Relaxed crystal structures

Bi (R-3m), relaxed in PBE:
{"group": "R-3m", "cell": {"a": 4.581, "c": 12.19}, "sites": [["Bi", "6c", 0, 0, 0.2335]]}

PtBi2 (P31m), relaxed in PBE:
{"group": "P31m", "cell": {"a": 6.676, "c": 6.335}, "sites": [["Pt", "3c", 0.2618, 0, 0.354], ["Bi", "1a", 0, 0, 0.0145], ["Bi", "2b", "1/3", "2/3", 0.1413], ["Bi", "3c", 0.6092, 0, 0.622]]}

TiBi (P4/nmm), relaxed in PBE:
{"group": "P4/nmm", "origin": 2, "cell": {"a": 3.536, "c": 8.158}, "sites": [["Ti", "2c", 0.25, 0.25, 0.0856], ["Bi", "2c", 0.25, 0.25, 0.7163]]}

LaTi3Bi4 (Fmmm), relaxed in PBE:
{"group": "Fmmm", "cell": {"a": 5.989, "b": 10.422, "c": 25.493}, "sites": [["La", "8i", 0, 0, 0.1947], ["Ti", "8i", 0, 0, 0.4085], ["Ti", "16j", 0.25, 0.25, 0.0936], ["Bi", "8i", 0, 0, 0.0666], ["Bi", "8h", 0, 0.3313, 0], ["Bi", "16m", 0, 0.3384, 0.1854]]}

NbBi (P4/nmm), relaxed in PBE:
{"group": "P4/nmm", "origin": 2, "cell": {"a": 3.555, "c": 8.002}, "sites": [["Nb", "2c", 0.25, 0.25, 0.0886], ["Bi", "2c", 0.25, 0.25, 0.7005]]}

TaBi (P4/nmm), relaxed in PBE:
{"group": "P4/nmm", "origin": 2, "cell": {"a": 3.509, "c": 8.453}, "sites": [["Ta", "2c", 0.25, 0.25, 0.0786], ["Bi", "2c", 0.25, 0.25, 0.7035]]}

TaNbBi2 (P4mm), relaxed in PBE:
{"group": "P4mm", "cell": {"a": 3.537, "c": 8.179}, "sites": [["Nb", "1a", 0, 0, 0.5832], ["Ta", "1b", 0.5, 0.5, 0.4131], ["Bi", "1b", 0.5, 0.5, 0.7942], ["Bi", "1a", 0, 0, 0.199]]}

IrBi2 (P21/c), relaxed in PBE:
{"group": "P2_1/c", "cell": {"a": 7.009, "b": 6.901, "c": 7.09, "beta": 116.01}, "sites": [["Ir", "4e", 0.2729, -0.0016, 0.2909], ["Bi", "4e", 0.3465, 0.3603, 0.1758], ["Bi", "4e", 0.1447, 0.6395, 0.3791]]}

TaBi (P-3m1), relaxed in PBE:
{"group": "P-3m1", "cell": {"a": 5.88, "c": 11.696}, "sites": [["Ta", "6i", 0.8342, 0.1658, 0.1062], ["Bi", "2d", "1/3", "2/3", 0.1303], ["Bi", "2c", 0, 0, 0.3228], ["Bi", "2d", "2/3", "1/3", 0.3226]]}

TaNbBi2 (P21/m), relaxed in PBE:
{"group": "P2_1/m", "cell": {"a": 7.068, "b": 3.533, "c": 8.22, "beta": 89.97}, "sites": [["Ta", "2e", 0.1251, 0.25, 0.083], ["Nb", "2e", 0.6261, 0.25, 0.0858], ["Bi", "2e", 0.1239, 0.25, 0.7018], ["Bi", "2e", 0.6251, 0.25, 0.7044]]}

TaNb2Bi3 (Cmme), relaxed in PBE:
{"group": "Cmme", "cell": {"a": 15.044, "b": 5.015, "c": 8.1}, "sites": [["Ta", "4g", 0, 0.25, 0.0862], ["Nb", "8n", 0.3337, 0.25, 0.0869], ["Bi", "4g", 0, 0.25, 0.6998], ["Bi", "8n", 0.3332, 0.25, 0.7027]]}
